Relaxed surfaces of Sr8Sb4SSe (I-4)

Miller indices refer to the conventional cell with roughly a = 9.7 Å, c = 9.8 Å. A slab's termination, or an adsorbate's site, needn't be the most stable one. Unless it was free, the lattice is the bulk crystal's, which may come from another functional.

A (100) slab (3 S, 12 Sb, 3 Se and 24 Sr atoms), relaxed in r2SCAN+rVV10 with the first 17 atoms held:
42
Lattice="9.6993 0 0 0 9.8697 0 0 0 29.9167" pbc="T T F"
Sr 7.857 4.405 12.517
Sr 6.63 7.957 12.55
Sb 7.272 1.241 13.091
Sr 4.148 1.912 13.629
Sr 0.67 0.53 13.69
Sb 1.244 3.694 14.275
Sb 3.606 8.629 14.27
Sr 4.18 5.465 14.855
Sr 0.702 6.847 14.917
Sb 7.277 6.176 15.454
Sr 7.918 3.022 15.996
Sr 6.692 9.339 16.028
S 0 0 16.697
Se 4.85 2.467 16.697
Sr 1.781 3.022 17.399
Sr 3.007 9.339 17.367
Sb 2.422 6.176 17.941
Sr 1.269 3.138 7.847
Sb 2.372 6.041 8.307
Sr 9.048 6.729 8.955
Sr 5.384 5.562 9.068
Sb 8.071 3.634 9.177
Sb 6.319 8.592 9.344
Sr 5.488 1.775 10.109
Sr 8.889 0.59 10.276
Sb 2.292 1.461 10.509
Sr 3.055 8.254 10.772
Sr 1.998 4.6 11.299
Se 0.059 7.455 11.896
S 4.919 4.805 11.975
Sr 5.477 5.499 18.361
Sr 9.071 6.834 18.404
Sb 8.322 3.69 19.339
Sb 6.257 8.634 19.365
Sr 9.138 0.436 19.752
Sr 5.412 2.078 19.876
Sb 2.429 1.211 20.211
Sr 3.247 7.885 20.832
Sr 1.7 4.403 20.868
S 4.575 5.067 21.2
Se 0.31 7.211 21.398
Sr 7.235 6.105 21.55

A (100) slab (3 S, 12 Sb, 3 Se and 24 Sr atoms), relaxed in r2SCAN+rVV10:
42
Lattice="9.6993 0 0 0 9.8697 0 0 0 29.9441" pbc="T T F"
Sb 0.834 3.804 7.694
Sr 3.822 4.708 8.445
Sr 0.216 6.841 8.437
Sb 6.593 6.627 8.889
Sr 7.652 3.659 9.125
Sr 7.061 9.648 9.721
Se 4.896 2.127 9.924
S 0.184 9.467 10.414
Sr 1.421 2.789 10.7
Sr 3.195 9.252 10.765
Sb 2.382 6.07 11.28
Sr 5.484 5.641 11.974
Sr 9.008 6.885 11.99
Sb 8.323 3.691 12.438
Sb 6.095 8.722 12.645
Sr 5.495 2 13.135
Sr 8.996 0.541 13.227
Sb 2.419 1.245 13.685
Sr 3.068 7.957 14.234
Sr 1.862 4.376 14.269
S 4.85 5.023 14.972
Se 0 7.381 14.972
Sr 7.837 4.376 15.675
Sr 6.631 7.957 15.71
Sb 7.281 1.245 16.259
Sr 0.704 0.541 16.717
Sr 4.204 2 16.809
Sb 3.605 8.722 17.299
Sb 1.376 3.691 17.506
Sr 4.216 5.641 17.97
Sr 0.691 6.885 17.954
Sb 7.317 6.07 18.664
Sr 8.279 2.789 19.244
Sr 6.504 9.252 19.179
S 9.515 9.467 19.53
Se 4.804 2.127 20.02
Sr 2.638 9.648 20.223
Sr 2.047 3.659 20.819
Sb 3.106 6.627 21.055
Sr 5.877 4.708 21.499
Sr 9.483 6.841 21.507
Sb 8.865 3.804 22.25

A (100) slab (3 S, 12 Sb, 3 Se and 24 Sr atoms), relaxed in r2SCAN+rVV10 with the first 16 atoms held:
42
Lattice="9.6993 0 0 0 9.8697 0 0 0 29.4117" pbc="T T F"
Sb 7.272 1.241 12.012
Sr 4.148 1.912 12.55
Sr 0.67 0.53 12.611
Sb 1.244 3.694 13.196
Sb 3.606 8.629 13.191
Sr 4.18 5.465 13.776
Sr 0.702 6.847 13.838
Sb 7.277 6.176 14.375
Sr 7.918 3.022 14.917
Sr 6.692 9.339 14.949
S 0 0 15.618
Se 4.85 2.467 15.618
Sr 1.781 3.022 16.32
Sr 3.007 9.339 16.288
Sb 2.422 6.176 16.862
Sr 8.997 6.847 17.399
Sr 9.099 6.708 7.835
Sr 5.383 5.516 7.974
Sb 8.078 3.741 8.162
Sb 6.439 8.491 8.154
Sr 5.548 1.596 8.938
Sr 9.04 0.752 9.014
Sb 2.446 1.263 9.572
Sr 1.817 4.325 10.123
Sr 3.114 8.058 10.076
Se 0.14 7.228 10.709
S 4.682 5.246 10.753
Sr 7.849 4.408 11.413
Sr 6.637 7.926 11.446
Sr 5.496 5.49 17.504
Sb 8.39 3.7 18.017
Sb 6.147 8.63 18.006
Sr 9.05 0.631 18.768
Sr 5.515 1.797 18.775
Sb 2.428 1.247 19.113
Sr 3.027 7.967 19.819
Sr 1.887 4.386 19.86
S 4.841 5.636 20.482
Se 0.008 6.807 20.537
Sr 7.485 4.35 21.041
Sr 6.938 8.039 21.059
Sb 7.258 1.258 21.578

A (112) slab (3 S, 12 Sb, 3 Se and 24 Sr atoms), relaxed in r2SCAN+rVV10 with the first 18 atoms held:
42
Lattice="8.4493 0 0 0 13.7169 0 0 0 27.128" pbc="T T F"
Sr 5.105 1.653 11.398
Sr 0.949 8.614 11.417
Sr 3.717 11.117 11.706
Sr 7.944 12.954 11.738
Sr 2.187 5.103 12.308
Sr 6.451 5.205 12.367
Sb 8.3 2.592 12.821
Sb 4.064 7.692 12.831
Sr 2.345 0.763 13.788
Sr 6.6 9.458 13.781
Sb 1.204 11.125 13.795
Sb 5.423 12.883 13.809
Se 4.027 3.429 14.316
S 8.252 6.858 14.316
Sr 6.516 1.756 15.422
Sr 2.223 8.511 15.404
Sr 0.835 4.259 15.711
Sr 5.062 6.096 15.744
Sr 6.457 3.784 7.998
Sr 2.193 6.515 7.965
Sb 2.962 9.567 8.539
Sr 4.959 12.184 8.542
Sb 7.198 0.725 8.552
Sr 0.798 11.887 8.585
Sb 3.95 4.399 9.662
Sb 8.186 5.895 9.701
Sr 1.238 2.399 9.818
Sr 5.398 7.805 9.816
Se 6.967 10.433 10.239
S 2.787 13.558 10.205
Sr 7.731 11.954 16.638
Sr 3.571 12.112 16.687
Sb 1.31 0.94 16.829
Sb 5.546 9.36 16.829
Sr 3.84 2.796 17.809
Sb 6.743 4.368 17.802
Sb 2.517 5.919 17.797
S 5.604 0.257 17.877
Sr 8.054 7.461 17.865
Se 1.355 10.107 18.025
Sr 7.719 1.705 19.063
Sr 3.576 8.52 19.096

A (211) slab (3 S, 12 Sb, 3 Se and 24 Sr atoms), relaxed in r2SCAN+rVV10 with the first 16 atoms held:
42
Lattice="8.4493 0 0 0.1973 13.8365 0 0 0 27.2953" pbc="T T F"
Sr 1.651 5.046 11.653
Sr 6.029 6.925 11.671
Sr 7.565 12.884 12.077
Sr 3.38 12.884 12.195
Sb 5.711 10.251 12.636
Se 1.342 1.62 12.653
Sr 7.303 3.411 13.558
S 8.449 6.799 13.646
Sr 3.19 8.418 13.601
Sb 4.188 5.097 13.658
Sb 5.519 0.738 14.121
Sb 1.481 11.111 14.17
Sr 3.025 2.484 15.23
Sr 7.417 9.3 15.212
Sr 4.534 11.924 15.624
Sr 0.462 13.803 15.642
Sr 3.583 0.36 8.023
Sr 0.532 6.054 8.348
Sr 4.785 5.743 8.42
Sb 2.575 3.374 8.486
Se 6.8 8.157 8.77
Sb 1.668 12.263 9.448
Sr 0.089 1.485 9.595
Sr 4.596 10.244 9.558
S 5.76 13.812 9.982
Sb 2.815 7.621 10.161
Sb 7.056 4.234 10.269
Sr 0.33 9.572 10.789
Sr 4.465 2.474 11.206
Sr 5.999 5.979 16.141
Sr 1.913 5.99 16.365
Se 4.129 8.709 16.611
Sb 8.368 3.244 16.785
S 3.006 13.797 17.262
Sr 5.671 1.25 17.479
Sr 1.562 10.499 17.536
Sb 7.149 12.088 17.871
Sb 8.278 7.666 18.186
Sb 4.195 4.159 18.392
Sr 1.927 1.999 18.921
Sr 5.851 9.448 18.926
Sr 7.209 4.891 19.332

A (001) slab (6 S, 24 Sb, 6 Se and 48 Sr atoms), relaxed in r2SCAN+rVV10 with the first 38 atoms held:
84
Lattice="9.6993 0 0 0 19.3986 0 0 0 30.2046" pbc="T T F"
Sr 0.702 1.781 12.08
Sr 8.997 7.918 12.08
Sr 0.702 11.48 12.08
Sr 8.997 17.618 12.08
Se 0 4.85 12.635
Se 0 14.549 12.635
Sr 6.63 4.148 13.19
Sr 3.069 5.552 13.19
Sr 6.63 13.847 13.19
Sr 3.069 15.251 13.19
Sb 3.606 2.427 13.861
Sb 6.093 7.272 13.861
Sb 3.606 12.127 13.861
Sb 6.093 16.971 13.861
Sr 6.692 0.67 14.572
Sr 3.007 9.03 14.572
Sr 6.692 10.369 14.572
Sr 3.007 18.729 14.572
S 0 0 15.102
S 0 9.699 15.102
Sr 0.67 3.007 15.633
Sr 9.03 6.692 15.633
Sr 0.67 12.707 15.633
Sr 9.03 16.391 15.633
Sb 7.272 3.606 16.343
Sb 2.427 6.093 16.343
Sb 7.272 13.305 16.343
Sb 2.427 15.793 16.343
Sr 4.148 3.069 17.015
Sr 5.552 6.63 17.015
Sr 4.148 12.768 17.015
Sr 5.552 16.33 17.015
Se 4.85 0 17.57
Se 4.85 9.699 17.57
Sr 7.918 0.702 18.125
Sr 1.781 8.997 18.125
Sr 7.918 10.401 18.125
Sr 1.781 18.697 18.125
Se 4.851 0.004 8.157
Sr 7.783 0.437 8.341
Sr 1.917 18.959 8.336
Sr 1.654 9.049 8.4
Sr 8.046 10.351 8.394
Sb 0.839 2.526 8.789
Sb 8.629 7.253 8.797
Sb 1.07 12.142 8.797
Sb 8.86 16.874 8.787
Sr 7.812 4.177 9.708
Sr 1.88 15.22 9.723
Sr 1.814 5.345 9.788
Sr 7.883 14.056 9.795
Sr 4.186 1.87 10.527
Sr 5.509 17.524 10.534
S 4.816 4.848 10.58
S 4.882 14.551 10.567
Sr 5.584 7.66 10.695
Sr 4.117 11.743 10.7
Sb 2.514 8.485 11.339
Sb 7.185 10.901 11.334
Sb 7.259 1.26 11.456
Sb 2.437 18.155 11.451
Sb 1.243 12.104 18.759
Sb 8.453 16.983 18.772
Sb 1.206 2.553 18.877
Sb 8.497 7.163 18.86
Sr 7.694 4.089 19.512
Sr 2.013 5.616 19.521
S 4.854 4.869 19.608
S 4.848 14.534 19.642
Sr 7.786 13.905 19.673
Sr 1.91 15.193 19.661
Sr 4.278 1.799 20.42
Sr 5.419 7.895 20.428
Sr 4.221 11.592 20.485
Sr 5.477 17.522 20.466
Sb 7.23 1 21.415
Sb 2.467 8.706 21.414
Sb 7.152 10.645 21.381
Sb 2.544 18.447 21.382
Sr 0.592 1.57 21.799
Sr 9.107 8.125 21.79
Sr 0.464 11.675 21.861
Sr 9.236 17.414 21.868
Se 0.008 14.542 22.052
